Relaxed point defects in GeF4 (Cmce)

Each is one defect in a periodic cell, named by the atoms that it adds and removes. Nearby atoms may have rearranged, and its site needn't be the most stable one. Unless it was free, the lattice is the bulk crystal's, which may come from another functional.

One F vacancy (F63Ge16, charge -1), loosely relaxed in r2SCAN+rVV10:
79
Lattice="5.3408 0 9.1878 -5.3408 0 9.1878 5.3408 -9.3953 0" pbc="T T T"
F 2.712 -7.967 3.131
F 0.002 -3.241 3.183
F 1.464 -0.863 3.333
F 1.341 -5.398 3.444
F 4.012 -5.418 3.466
F 2.696 -3.242 3.679
Ge 5.341 -9.065 4.433
Ge 2.666 -4.692 4.594
F 0.002 -1.157 5.419
F 2.648 -6.15 5.497
F 1.336 -3.967 5.726
F 4.006 -4 5.739
F 3.843 -8.52 5.86
F 6.834 -8.511 5.867
F 5.342 -6.165 5.982
F -2.686 -1.454 6.06
F 2.679 -1.451 6.059
Ge 2.675 -9.35 6.916
Ge 8.002 -9.348 6.918
Ge 0.001 -4.661 6.875
Ge 5.342 -4.701 6.88
F 0.001 -3.195 7.763
F 5.344 -3.236 7.774
F 2.566 -7.951 7.935
F 8.117 -7.954 7.941
F -1.325 -5.378 8.025
F 1.326 -5.378 8.027
F 4.006 -5.403 8.024
F 6.677 -5.401 8.025
F -4.03 -0.725 8.028
F 4.025 -0.726 8.029
F -1.329 -0.671 8.061
F 1.325 -0.67 8.061
F -0.002 -7.93 8.338
F -2.67 -3.237 8.302
F 2.672 -3.238 8.303
F 5.34 -7.889 8.35
Ge 5.338 -9.389 9.203
Ge 2.672 -4.713 9.178
Ge 8.013 -4.712 9.178
Ge 5.338 -0.044 9.174
F 5.339 -1.538 10.04
F 2.67 -6.185 10.059
F 8.016 -6.183 10.06
F -0.002 -1.491 10.058
F 1.321 -8.761 10.329
F 9.36 -8.763 10.333
F -1.322 -4.04 10.333
F 1.326 -4.042 10.335
F 4.005 -4.022 10.329
F 6.681 -4.021 10.331
F 4.024 -8.703 10.365
F 6.655 -8.703 10.364
F -2.567 -1.49 10.453
F 2.563 -1.489 10.459
F 5.342 -6.18 10.606
F 0.001 -6.226 10.653
Ge 0.001 -4.727 11.492
Ge 5.342 -4.706 11.482
Ge -2.672 -0.09 11.466
Ge 2.666 -0.087 11.469
F 2.623 -7.972 12.32
F 0.002 -3.249 12.364
F 3.867 -0.857 12.532
F 4.001 -5.398 12.629
F -1.295 -0.705 12.615
F 1.287 -0.702 12.615
F 1.331 -5.418 12.655
F 5.336 -7.907 12.922
F 2.647 -3.241 12.867
Ge 2.678 -4.691 13.781
Ge -0.004 0.001 13.795
F -0.004 -1.501 14.641
F 2.696 -6.15 14.684
F 1.339 -4 14.927
F 4.009 -3.967 14.912
F 4.051 -8.696 14.964
F 6.626 -8.698 14.962
F 5.342 -6.133 15.178

One Ge vacancy (F64Ge15, charge -4), loosely relaxed in r2SCAN+rVV10:
79
Lattice="5.3408 0 9.1878 -5.3408 0 9.1878 5.3408 -9.3953 0" pbc="T T T"
F 1.797 -3.856 1.398
F 2.622 -7.9 3.226
F 1.343 -5.273 3.378
F 3.993 -5.339 3.419
F -1.31 -0.652 3.472
F 1.315 -0.652 3.475
F -0.001 -3.171 3.571
F 5.344 -7.874 3.819
F 2.744 -3.162 3.829
Ge 2.503 -4.699 4.593
Ge 5.342 -9.38 4.665
F 2.748 -6.235 5.36
F 0 -1.495 5.5
F 3.997 -8.753 5.779
F 6.687 -8.755 5.781
F 1.344 -4.127 5.811
F 3.994 -4.055 5.765
F 2.619 -1.493 5.959
F 5.338 -6.193 6.144
Ge 5.337 -4.632 6.873
Ge -2.785 -0.093 6.964
Ge 2.789 -0.093 6.965
Ge -0.005 -5.516 7.174
F 2.724 -7.933 7.701
F 7.959 -7.932 7.699
F 5.336 -3.132 7.72
F 1.795 -5.541 7.79
F -0.003 -3.948 7.911
F -0.008 -7.046 8.009
F -3.991 -0.72 8.021
F -1.301 -0.718 8.046
F 1.307 -0.718 8.05
F 3.999 -0.715 8.021
F 4.125 -5.287 8.177
F 6.547 -5.286 8.18
F 5.342 -7.908 8.307
F -2.652 -3.206 8.316
F 2.642 -3.208 8.312
Ge 2.666 -4.697 9.185
Ge 8.008 -4.696 9.187
Ge 0.001 0.001 9.184
F 2.691 -6.185 10.06
F 7.985 -6.186 10.059
F 0.002 -1.485 10.061
F -1.214 -4.106 10.195
F 1.208 -4.106 10.195
F 1.345 -8.678 10.349
F 4.036 -8.676 10.318
F 6.645 -8.675 10.322
F 9.334 -8.672 10.347
F 5.34 -2.344 10.36
F 5.336 -5.446 10.462
F 3.538 -3.853 10.58
F -0.002 -6.261 10.652
F -2.617 -1.462 10.672
F 2.619 -1.46 10.669
Ge 5.336 -3.875 11.192
Ge 2.555 -9.301 11.404
Ge 8.128 -9.299 11.405
Ge -0.004 -4.761 11.5
F -0.003 -3.2 12.23
F 2.725 -7.9 12.41
F 1.339 -5.339 12.608
F 3.988 -5.27 12.561
F -1.344 -0.639 12.589
F 1.347 -0.639 12.59
F 5.344 -7.899 12.868
F 2.59 -3.159 13.015
Ge 0.002 -0.013 13.704
Ge 2.831 -4.697 13.78
F 2.589 -6.234 14.546
F 0.001 -1.519 14.551
F 5.336 -6.227 14.799
F 4.029 -8.742 14.895
F 6.654 -8.741 14.897
F 1.342 -4.055 14.955
F 3.994 -4.126 14.995
F 2.721 -1.492 15.143
F 3.536 -5.535 16.977

One Ge vacancy (F64Ge15, charge -3, atomic moments summing to 0.9 μB), loosely relaxed in r2SCAN+rVV10:
79
Lattice="5.3408 0 9.1878 -5.3408 0 9.1878 5.3408 -9.3953 0" pbc="T T T"
F 1.854 -4.132 1.549
F 2.652 -7.894 3.174
F 3.937 -5.321 3.427
F 0.001 -3.097 3.363
F 1.235 -5.315 3.463
F -1.317 -0.648 3.502
F 1.315 -0.649 3.504
F 2.683 -3.156 3.828
F 5.342 -7.87 3.867
Ge 2.524 -4.695 4.592
Ge 5.339 -9.388 4.682
F 2.68 -6.237 5.353
F -0.004 -1.499 5.521
F 1.23 -4.076 5.715
F 3.985 -8.75 5.801
F 6.69 -8.752 5.805
F 3.929 -4.068 5.766
F 2.645 -1.499 6.009
F 5.336 -6.143 6.133
Ge 5.34 -4.588 6.874
Ge 0.002 -5.082 7.04
Ge -2.783 -0.052 6.954
Ge 2.78 -0.054 6.956
F 5.345 -2.997 7.498
F 1.861 -5.254 7.626
F 2.648 -7.873 7.668
F 8.03 -7.875 7.67
F 0.001 -3.557 7.853
F -1.327 -0.679 8.047
F -4.01 -0.643 8.042
F 4.01 -0.645 8.039
F 1.326 -0.678 8.053
F 4.174 -5.213 8.209
F 6.512 -5.217 8.202
F 5.34 -7.895 8.333
F 0.009 -6.32 8.363
F -2.757 -3.112 8.507
F 2.76 -3.108 8.515
Ge -2.67 -4.697 9.186
Ge 2.67 -4.697 9.185
Ge -0.003 0.001 9.185
F 2.579 -6.285 9.854
F 8.098 -6.283 9.863
F 5.334 -3.077 10.012
F -0.004 -1.499 10.037
F -1.171 -4.176 10.169
F 1.167 -4.179 10.163
F 9.345 -8.752 10.328
F 1.326 -8.749 10.333
F 4.01 -8.716 10.318
F 6.663 -8.715 10.323
F 5.34 -5.838 10.518
F 3.48 -4.141 10.744
F -2.693 -1.519 10.701
F 2.686 -1.521 10.703
F -0.005 -6.395 10.875
Ge 5.339 -4.314 11.333
Ge 2.556 -9.34 11.415
Ge 8.119 -9.341 11.416
Ge 0 -4.804 11.499
F 0.004 -3.248 12.238
F 2.691 -7.895 12.362
F 1.411 -5.324 12.606
F -1.353 -0.641 12.566
F 1.35 -0.642 12.569
F 4.11 -5.317 12.656
F 5.34 -7.893 12.85
F 2.66 -3.156 13.017
Ge -0.004 -0.004 13.689
Ge 2.816 -4.697 13.78
F 2.657 -6.237 14.543
F -0.005 -1.522 14.505
F 4.021 -8.745 14.867
F 6.653 -8.745 14.869
F 1.403 -4.07 14.945
F 4.105 -4.078 14.908
F 5.339 -6.298 15.01
F 2.685 -1.498 15.195
F 3.488 -5.264 16.822

One interstitial F atom (F65Ge16, charge +1), loosely relaxed in r2SCAN+rVV10:
81
Lattice="5.3408 0 9.1878 -5.3408 0 9.1878 5.3408 -9.3953 0" pbc="T T T"
F 2.717 -7.936 3.125
F 0.002 -3.202 3.162
F 1.331 -5.383 3.44
F 4.017 -5.369 3.443
F -1.291 -0.711 3.378
F 1.402 -0.709 3.486
F 5.33 -7.927 3.725
F 2.668 -3.221 3.718
Ge 2.671 -4.708 4.59
Ge -0.03 -0.019 4.577
F 2.674 -6.199 5.444
F -0.013 -1.491 5.454
F 4.005 -8.725 5.744
F 6.63 -8.685 5.735
F 1.338 -4.026 5.742
F 4.007 -4.02 5.741
F 2.599 -1.515 5.915
F 5.338 -6.199 6.038
F -2.658 -1.493 6.035
Ge 2.571 -0.058 6.816
Ge 0.001 -4.7 6.893
Ge 5.341 -4.708 6.893
Ge -2.64 -0.02 6.91
F 8.01 -8.029 7.772
F 2.681 -7.929 7.763
F -0.002 -3.212 7.753
F 5.345 -3.222 7.765
F -1.333 -5.383 8.049
F 3.994 -5.37 8.038
F 6.679 -5.384 8.043
F 3.886 -0.898 7.969
F -4.074 -0.708 8.002
F 1.264 -0.732 8
F 1.332 -5.378 8.06
F -1.379 -0.71 8.111
F -2.67 -3.205 8.317
F 2.656 -3.186 8.289
F 5.296 -7.937 8.361
Ge 5.138 -0.116 8.989
Ge -2.671 -4.686 9.191
Ge 2.675 -4.651 9.184
Ge -0.003 -0.027 9.214
F 1.01 -8.084 9.61
F 8.012 -6.166 10.064
F 2.703 -6.118 10.076
F -0.018 -1.498 10.1
F 5.43 -1.337 10.148
F 9.283 -8.724 10.182
F 6.677 -8.735 10.338
F -1.349 -3.968 10.35
F 1.336 -3.971 10.335
F 4.023 -3.963 10.317
F 6.678 -3.988 10.335
F 4.072 -8.723 10.496
F -2.766 -1.334 10.524
F 5.34 -6.165 10.607
F -0.032 -6.121 10.595
F 2.688 -1.497 10.576
F 1.666 -8.09 11.076
Ge -0.003 -4.653 11.486
Ge 5.342 -4.684 11.478
Ge 2.674 -0.026 11.463
Ge -2.47 -0.115 11.684
F 0.016 -3.187 12.379
F 1.339 -5.377 12.612
F 4.003 -5.38 12.619
F 2.845 -8.05 12.688
F -1.217 -0.9 12.703
F 1.407 -0.733 12.676
F 5.347 -8.029 12.903
F 2.675 -3.209 12.919
Ge 2.671 -4.698 13.779
Ge 0.098 -0.06 13.857
F 2.669 -6.192 14.632
F 0.07 -1.518 14.757
F 4.008 -8.799 14.934
F 6.721 -8.688 14.941
F 1.334 -4.025 14.931
F 4.007 -4.024 14.929
F 5.342 -6.195 15.229
F 5.173 -8.045 17.185

One interstitial F atom (F65Ge16, charge -1), loosely relaxed in r2SCAN+rVV10:
81
Lattice="5.3408 0 9.1878 -5.3408 0 9.1878 5.3408 -9.3953 0" pbc="T T T"
F 1.191 -0.687 3.146
F 2.72 -7.867 3.166
F 1.328 -5.397 3.435
F 3.996 -5.392 3.441
F -1.249 -0.619 3.414
F 2.658 -3.227 3.725
F 5.431 -7.849 3.897
Ge 2.656 -4.713 4.587
Ge 5.535 -9.367 4.693
F 7.473 -9.004 4.959
F 0.074 -1.599 5.241
F 2.655 -6.191 5.461
F 3.828 -8.825 5.551
F 1.32 -4.032 5.733
F 3.99 -4.031 5.74
F 5.323 -6.197 6.026
F -2.641 -1.618 6.134
F 2.584 -1.62 6.264
F 5.947 -8.932 6.481
Ge 7.868 -9.372 6.776
Ge -0.011 -4.717 6.886
Ge 5.326 -4.713 6.888
Ge -2.629 -0.054 6.859
F 7.99 -7.844 7.555
F 2.726 -7.948 7.71
F -0.005 -3.232 7.751
F 5.332 -3.232 7.755
F -1.343 -5.399 8.04
F 1.325 -5.403 8.027
F 3.997 -5.402 8.039
F 6.668 -5.396 8.031
F -4.014 -0.682 7.989
F -1.228 -0.648 8.014
F 3.956 -0.626 8.045
F -0.007 -7.871 8.291
F -2.677 -3.235 8.307
F 2.662 -3.237 8.31
F 1.504 -0.654 8.316
F 5.403 -7.808 8.558
Ge 5.404 -9.386 9.248
Ge 2.658 -4.71 9.182
Ge 7.997 -4.711 9.182
F 5.337 -1.488 9.975
F 2.654 -6.186 10.05
F 7.995 -6.19 10.052
F -0.014 -1.489 10.106
F 1.347 -8.717 10.192
F 4.009 -8.735 10.316
F 9.357 -8.688 10.316
F -1.352 -4.022 10.333
F 1.316 -4.018 10.322
F 3.989 -4.018 10.333
F 6.664 -4.018 10.327
F 6.677 -8.718 10.483
F -2.632 -1.494 10.532
F -0.017 -6.188 10.608
F 5.324 -6.183 10.613
F 2.703 -1.483 10.668
Ge -2.709 -0.007 11.408
Ge 8.09 -9.387 11.538
Ge -0.012 -4.706 11.475
Ge 5.327 -4.704 11.477
F 2.647 -7.829 12.105
F -0.012 -3.228 12.346
F 5.332 -3.229 12.346
F 1.326 -5.388 12.616
F 3.996 -5.395 12.63
F -1.384 -0.668 12.609
F 1.393 -0.689 12.672
F 5.318 -7.957 12.944
F 2.661 -3.227 12.908
Ge 2.66 -4.709 13.773
Ge -0.001 -0.069 13.783
F 0.002 -1.629 14.518
F 2.651 -6.199 14.625
F 6.694 -8.81 14.918
F 1.321 -4.037 14.922
F 3.989 -4.032 14.93
F 4.228 -8.846 15.102
F 5.32 -6.191 15.194
Ge 5.302 -9.389 18.298

One interstitial Ge atom (F64Ge17, charge +4), loosely relaxed in r2SCAN+rVV10:
81
Lattice="5.3408 0 9.1878 -5.3408 0 9.1878 5.3408 -9.3953 0" pbc="T T T"
Ge 2.673 -4.687 0.134
F 4.066 -5.46 3.399
F 0.192 -3.132 3.392
F 1.447 -5.336 3.482
F -1.294 -0.609 3.468
F 5.388 -7.749 3.596
F 1.296 -0.799 3.58
F 2.727 -3.179 3.768
Ge 5.143 -9.101 4.581
Ge 2.874 -4.989 4.603
Ge 1.345 -2.345 4.586
F -0.04 -1.508 5.402
F 2.63 -6.343 5.585
F 1.395 -3.892 5.587
F 6.577 -8.749 5.693
F 3.973 -4.086 5.713
F 3.958 -8.631 5.791
F 2.488 -1.558 5.787
F 5.357 -6.168 6.025
F 0.101 -6.134 6.02
Ge 7.99 -9.296 6.892
Ge 5.42 -4.737 6.977
Ge -2.815 -0.065 6.951
Ge -0.117 -4.829 7.093
F 7.939 -7.821 7.739
F 0.097 -3.255 7.732
F 5.33 -3.208 7.731
F 2.599 -7.984 7.814
F 1.339 -0.747 7.87
F 3.901 -0.731 7.914
F -1.37 -0.73 7.995
F 5.358 -7.961 8.133
F 1.379 -5.389 8.079
F 4.052 -5.408 8.088
F -4.087 -0.808 8.05
F -0.063 -8 8.208
F -1.355 -5.512 8.194
F 6.684 -5.401 8.164
F 2.774 -3.201 8.321
F -2.645 -3.261 8.373
Ge 0.001 -0.004 9.058
Ge 2.731 -4.669 9.199
Ge 5.285 -0.02 9.176
F -0.003 -1.434 10
F 5.248 -1.487 10.054
F 6.677 -8.682 10.21
F 4.039 -8.577 10.191
F 2.743 -6.082 10.169
F 7.998 -6.126 10.244
F 1.297 -8.696 10.299
F 9.308 -8.674 10.287
F 1.417 -3.882 10.32
F -1.297 -3.964 10.389
F 4.111 -3.954 10.467
F 6.675 -3.941 10.496
F 5.418 -6.258 10.627
F 0.081 -6.105 10.558
F 2.693 -1.48 10.635
F -2.746 -1.432 10.622
Ge 2.79 -9.259 11.285
Ge 7.939 -9.35 11.395
Ge 0.152 -4.63 11.424
Ge 5.366 -4.786 11.481
F 2.581 -7.949 12.353
F 8.003 -7.923 12.354
F -0.002 -3.251 12.434
F -1.338 -0.649 12.501
F 1.446 -5.341 12.594
F 1.321 -0.678 12.584
F 4.198 -5.312 12.745
F 5.297 -7.892 12.935
F 2.813 -3.2 12.98
Ge -0.001 -0.021 13.715
Ge 2.681 -4.675 13.845
F 2.725 -6.198 14.628
F -0.127 -1.496 14.581
F 3.828 -8.779 14.821
F 6.581 -8.751 14.962
F 1.355 -4.017 14.97
F 4.012 -4.045 15.065
F 2.689 -1.446 15.134

One interstitial Ge atom (F64Ge17, charge +2), loosely relaxed in r2SCAN+rVV10:
81
Lattice="5.3408 0 9.1878 -5.3408 0 9.1878 5.3408 -9.3953 0" pbc="T T T"
F 0.164 -3.315 3.185
F 4.176 -5.603 3.312
F 1.416 -5.554 3.385
F 1.084 -0.36 3.403
F 2.9 -3.613 3.535
F -1.453 -0.544 3.589
F 5.203 -7.652 3.863
Ge 1.615 -2.284 4.446
Ge 2.879 -5.141 4.481
Ge 5.144 -9.126 4.7
F -0.072 -1.353 5.438
F 2.759 -6.521 5.458
F 1.521 -4.23 5.572
F 4.057 -4.244 5.628
F 6.648 -8.707 5.776
F 3.935 -8.664 5.95
F 0.095 -6.287 6.012
F 5.469 -6.263 6.049
F 2.653 -1.466 6.187
Ge 0.07 -4.82 6.887
Ge 5.456 -4.756 6.869
Ge 7.968 -9.301 7.023
Ge -2.806 -0.07 7.035
F 0.201 -3.245 7.562
F 5.382 -3.228 7.638
F 2.541 -7.98 7.893
F 7.906 -7.817 7.863
F -1.244 -5.404 8.04
F 1.454 -5.418 7.997
F 4.109 -5.42 8.021
F 6.774 -5.379 8.046
F -4.142 -0.762 8.121
F -1.433 -0.733 8.15
F 1.268 -0.684 8.057
F 3.873 -0.666 8.182
F -0.11 -7.937 8.321
F 5.258 -7.945 8.296
F -2.579 -3.216 8.316
F 2.802 -3.224 8.26
Ge 2.787 -4.694 9.14
Ge -2.576 -4.692 9.192
Ge -0.056 0.001 9.212
Ge 10.591 -9.363 9.278
F 8.111 -6.155 10.088
F 2.774 -6.135 10.074
F -0.06 -1.445 10.14
F 5.29 -1.416 10.201
F 6.641 -8.685 10.319
F 1.314 -8.596 10.297
F -1.224 -3.99 10.304
F 4.142 -4.008 10.325
F 1.453 -3.946 10.263
F 3.993 -8.628 10.382
F 9.306 -8.648 10.449
F 6.75 -4.027 10.352
F 5.433 -6.265 10.506
F 0.143 -6.143 10.463
F 2.655 -1.461 10.699
F -2.792 -1.389 10.818
Ge 5.417 -4.815 11.409
Ge 0.163 -4.694 11.381
Ge 7.908 -9.356 11.52
Ge 2.629 -9.185 11.464
F 7.88 -7.876 12.395
F 2.602 -7.738 12.367
F 0.086 -3.285 12.358
F 1.47 -5.392 12.543
F 4.128 -5.419 12.584
F 1.216 -0.666 12.644
F -1.553 -0.584 12.768
F 2.821 -3.229 12.897
F 5.238 -7.909 12.991
Ge 2.759 -4.724 13.74
Ge 5.273 -9.393 13.847
F 2.774 -6.203 14.607
F -0.122 -1.521 14.636
F 1.415 -4.06 14.875
F 4.152 -4.081 14.873
F 6.6 -8.768 15.008
F 3.949 -8.706 15.057
F 2.635 -1.495 15.271

One interstitial Ge atom (F64Ge17, charge +3, atomic moments summing to 0.9 μB), loosely relaxed in r2SCAN+rVV10:
81
Lattice="5.3408 0 9.1878 -5.3408 0 9.1878 5.3408 -9.3953 0" pbc="T T T"
Ge 2.694 -4.693 0.087
F 0.131 -3.22 3.267
F 4.095 -5.484 3.392
F 1.428 -5.405 3.451
F -1.336 -0.551 3.467
F 1.228 -0.61 3.539
F 5.337 -7.684 3.651
F 2.792 -3.332 3.75
Ge 5.159 -9.076 4.601
Ge 2.861 -5.011 4.583
Ge 1.342 -2.345 4.591
F -0.109 -1.361 5.433
F 2.683 -6.404 5.532
F 1.453 -4.081 5.641
F 6.594 -8.682 5.731
F 4.015 -4.142 5.718
F 3.928 -8.604 5.794
F 2.551 -1.471 5.919
F 0.077 -6.219 6.029
F 5.397 -6.2 6.032
Ge 7.988 -9.294 6.907
Ge 5.426 -4.742 6.942
Ge -0.045 -4.837 7.02
Ge -2.8 -0.044 6.952
F 0.118 -3.259 7.675
F 5.359 -3.225 7.73
F 2.594 -7.969 7.828
F 7.953 -7.827 7.777
F 1.33 -0.709 7.942
F -1.371 -0.716 8
F 3.917 -0.702 7.97
F -1.316 -5.473 8.142
F 1.4 -5.411 8.056
F 4.069 -5.416 8.07
F 6.714 -5.403 8.119
F -4.081 -0.776 8.067
F -0.056 -7.97 8.244
F 5.328 -7.942 8.19
F -2.617 -3.251 8.348
F 2.768 -3.217 8.298
Ge 5.325 -9.393 9.099
Ge 2.748 -4.683 9.186
Ge 5.272 -0.008 9.187
F -0.042 -1.441 10.024
F 2.735 -6.115 10.128
F 5.254 -1.472 10.075
F 3.998 -8.614 10.234
F 8.031 -6.144 10.183
F 1.281 -8.674 10.315
F 6.648 -8.683 10.253
F 9.294 -8.669 10.304
F 1.418 -3.915 10.304
F -1.291 -3.976 10.375
F 4.102 -3.988 10.405
F 6.689 -3.982 10.428
F 0.085 -6.119 10.544
F 5.407 -6.258 10.594
F 2.663 -1.466 10.641
F -2.777 -1.431 10.693
Ge 7.934 -9.345 11.43
Ge 2.724 -9.25 11.353
Ge 0.139 -4.649 11.421
Ge 5.373 -4.792 11.466
F 2.604 -7.866 12.344
F 7.964 -7.888 12.342
F 0.029 -3.247 12.404
F 1.44 -5.354 12.589
F 1.298 -0.666 12.608
F -1.402 -0.63 12.581
F 4.139 -5.368 12.68
F 5.292 -7.894 12.922
F 2.803 -3.206 12.959
Ge -0.024 0 13.749
Ge 2.703 -4.693 13.811
F 2.728 -6.194 14.638
F -0.123 -1.487 14.601
F 3.884 -8.719 14.883
F 6.583 -8.734 14.969
F 4.079 -4.063 14.982
F 1.38 -4.027 14.951
F 2.653 -1.445 15.157

F in place of one Ge atom (F65Ge15, charge -1, atomic moments summing to 1.9 μB), relaxed in r2SCAN+rVV10:
80
Lattice="5.3408 0 9.1878 -5.3408 0 9.1878 5.3408 -9.3953 0" pbc="T T T"
F 5.341 -9.392 0.002
Ge 2.671 -4.696 0.001
F 0.001 -3.175 3.143
F 1.323 -5.361 3.441
F 4.006 -5.379 3.437
F -1.323 -0.604 3.483
F 1.324 -0.604 3.483
F 2.668 -3.223 3.718
F 5.341 -7.824 3.827
Ge 5.341 -9.342 4.642
Ge 2.674 -4.698 4.594
F 2.669 -6.173 5.47
F 0.001 -1.469 5.458
F 1.324 -4.034 5.748
F 4.006 -4.016 5.75
F 4.012 -8.693 5.808
F 6.67 -8.693 5.809
F -2.532 -1.494 5.83
F 2.531 -1.495 5.836
F 5.34 -6.182 6.016
Ge 0 -4.731 6.904
Ge 5.341 -4.714 6.902
Ge -2.698 -0.112 6.88
Ge 2.698 -0.112 6.884
F 2.577 -8.005 7.751
F 8.106 -8.004 7.753
F 0.001 -3.255 7.781
F 5.341 -3.259 7.802
F -3.871 -0.985 7.85
F 3.872 -0.983 7.854
F 3.995 -5.412 8.041
F 6.685 -5.41 8.043
F -1.291 -0.705 8.023
F 1.292 -0.705 8.026
F -1.33 -5.423 8.061
F 1.33 -5.424 8.062
F 0.002 -8.025 8.312
F 5.341 -7.902 8.325
F -2.645 -3.251 8.267
F 2.645 -3.251 8.268
Ge 5.34 -9.394 9.191
Ge 2.671 -4.696 9.188
F 2.696 -6.141 10.109
F 7.986 -6.141 10.109
F -0.002 -1.491 10.057
F 5.34 -1.364 10.067
F -1.344 -3.982 10.334
F 1.346 -3.98 10.336
F 4.011 -3.969 10.315
F 6.672 -3.969 10.316
F 4.048 -8.688 10.356
F 6.63 -8.688 10.358
F 1.468 -8.408 10.528
F 9.211 -8.408 10.53
F 0 -6.134 10.574
F 5.34 -6.137 10.596
F -2.766 -1.388 10.625
F 2.762 -1.388 10.627
Ge 2.642 -9.281 11.497
Ge 8.037 -9.281 11.499
Ge 0.001 -4.679 11.475
Ge 5.341 -4.662 11.473
F 0.001 -3.212 12.362
F 2.809 -7.9 12.546
F 7.872 -7.901 12.55
F 1.335 -5.378 12.627
F 4.017 -5.359 12.628
F -1.331 -0.702 12.571
F 1.328 -0.702 12.571
F 5.339 -7.927 12.922
F 2.672 -3.22 12.906
Ge -0.001 -0.053 13.738
Ge 2.667 -4.696 13.782
F -0.001 -1.572 14.553
F 2.673 -6.171 14.659
F 4.017 -8.791 14.897
F 6.663 -8.79 14.896
F 1.335 -4.015 14.939
F 4.018 -4.032 14.935
F 5.341 -6.218 15.234

F in place of one Ge atom (F65Ge15, charge -3), loosely relaxed in r2SCAN+rVV10:
80
Lattice="5.3408 0 9.1878 -5.3408 0 9.1878 5.3408 -9.3953 0" pbc="T T T"
F 1.824 -3.896 1.335
F 2.586 -7.969 3.343
F 1.375 -5.379 3.431
F 4.001 -5.443 3.424
F -0.001 -3.233 3.411
F -1.331 -0.727 3.489
F 1.299 -0.715 3.505
F 5.327 -7.932 3.774
F 2.756 -3.221 3.77
Ge 2.597 -4.766 4.523
Ge -0.03 -0.025 4.655
F 2.684 -6.16 5.541
F -0.028 -1.538 5.495
F 4.016 -4.076 5.724
F 1.332 -3.964 5.722
F 3.995 -8.762 5.77
F 6.626 -8.752 5.792
F 2.523 -1.499 5.904
F 5.331 -6.258 6.09
Ge -0.002 -4.661 6.805
Ge 5.341 -4.717 6.847
Ge 2.698 -0.118 6.944
Ge -2.753 -0.144 6.972
F 2.745 -7.982 7.713
F 7.936 -7.957 7.704
F 5.356 -3.257 7.749
F -0.004 -3.237 7.772
F 1.37 -5.342 7.926
F -1.309 -5.431 7.953
F 3.845 -0.891 7.992
F -1.26 -0.735 8.037
F 4.011 -5.357 8.08
F 6.681 -5.382 8.064
F -3.842 -0.895 8.075
F 1.268 -0.721 8.075
F -2.616 -3.287 8.226
F 2.66 -3.227 8.275
F 5.335 -7.898 8.381
F 0.402 -7.304 8.367
Ge -2.594 -4.745 9.138
Ge 2.622 -4.696 9.165
Ge -0.02 -0.009 9.227
F 2.628 -6.204 9.988
F 8.047 -6.232 9.994
F 5.351 -2.322 10.134
F -0.02 -1.495 10.106
F -1.2 -4.093 10.216
F 1.204 -4.076 10.227
F 1.344 -8.721 10.407
F 3.999 -8.705 10.352
F 6.61 -8.699 10.393
F 9.254 -8.677 10.431
F 5.343 -5.432 10.364
F 3.536 -3.885 10.566
F -0.001 -6.288 10.663
F -2.627 -1.514 10.726
F 2.587 -1.5 10.72
Ge 5.36 -3.815 10.985
Ge 2.555 -9.35 11.458
Ge 8.065 -9.346 11.481
Ge -0.001 -4.787 11.487
F 0.001 -3.289 12.325
F 2.709 -7.953 12.477
F 1.33 -5.448 12.616
F 3.962 -5.409 12.646
F -1.337 -0.68 12.629
F 1.306 -0.702 12.658
F 5.336 -7.913 12.979
F 2.592 -3.231 12.963
Ge 2.735 -4.778 13.716
Ge -0.025 -0.048 13.776
F -0.04 -1.545 14.641
F 2.63 -6.163 14.746
F 3.974 -8.773 14.927
F 1.31 -4.074 14.9
F 3.984 -3.977 14.934
F 6.619 -8.787 14.988
F 5.345 -6.139 15.114
F 2.739 -1.506 15.093
F 5.066 -8.523 17.423

F in place of one Ge atom (F65Ge15, charge -5), loosely relaxed in r2SCAN+rVV10:
80
Lattice="5.3408 0 9.1878 -5.3408 0 9.1878 5.3408 -9.3953 0" pbc="T T T"
F 1.872 -4.25 1.595
F 3.833 -5.308 3.39
F -0.063 -3.148 3.393
F 1.315 -0.63 3.442
F 1.169 -5.321 3.546
F -1.316 -0.641 3.541
F 5.231 -7.876 3.77
F 2.612 -3.134 3.902
Ge 2.469 -4.702 4.614
Ge 5.409 -9.328 4.711
F 2.692 -6.232 5.384
F 0.069 -1.503 5.452
F 6.646 -8.642 5.716
F 3.957 -4.098 5.725
F 4.008 -8.744 5.839
F 1.234 -4.066 5.793
F 5.352 -6.185 6.136
F 2.991 -1.198 6.295
Ge 5.319 -4.64 6.887
Ge -2.764 -0.122 6.899
Ge -0.062 -5.02 7.102
Ge 9.014 -9.356 7.319
F 5.261 -3.061 7.529
F 1.796 -5.372 7.633
F 7.97 -8.056 7.748
F 2.586 -7.97 7.685
F -0.072 -3.448 7.819
F -3.919 -0.923 7.905
F -1.358 -0.747 8.041
F 1.23 -0.832 8.08
F 4.109 -5.292 8.174
F 6.438 -5.236 8.275
F 5.304 -7.942 8.384
F 2.637 -3.214 8.438
F -0.167 -5.95 8.6
F -2.808 -3.136 8.58
F 3.918 -1.049 8.631
Ge 0.049 -0.113 9.135
Ge 2.604 -4.771 9.167
Ge 8.012 -4.744 9.179
F 8.119 -6.339 9.813
F 2.544 -6.324 9.902
F 5.422 -2.953 10.044
F -0.075 -1.531 10.143
F 1.352 -8.823 10.244
F -1.193 -4.167 10.185
F 1.162 -4.189 10.23
F 4.015 -8.781 10.289
F 6.7 -8.791 10.316
F 9.366 -8.698 10.408
F 5.312 -5.804 10.537
F 3.491 -4.123 10.645
F -2.67 -1.595 10.754
F 2.7 -1.577 10.815
F -0.02 -6.41 10.941
Ge 5.33 -4.221 11.236
Ge 2.56 -9.366 11.354
Ge 8.151 -9.36 11.439
Ge -0.048 -4.807 11.517
F 2.692 -7.902 12.285
F -0.067 -3.264 12.287
F 7.937 -7.914 12.385
F 4.01 -5.336 12.603
F 1.323 -0.669 12.558
F -1.323 -0.636 12.563
F 5.388 -7.845 12.706
F 1.311 -5.332 12.686
F 2.578 -3.193 13.001
Ge 5.359 -9.313 13.625
Ge 2.795 -4.722 13.771
F 2.64 -6.254 14.542
F 0.034 -1.385 14.575
F 6.761 -8.719 14.749
F 4.052 -8.585 14.679
F 4.114 -4.076 14.85
F 1.407 -4.088 15.007
F 2.78 -1.504 15.045
F 5.314 -6.291 15.135
F 3.34 -5.194 16.714
F 5.162 -8.493 16.779
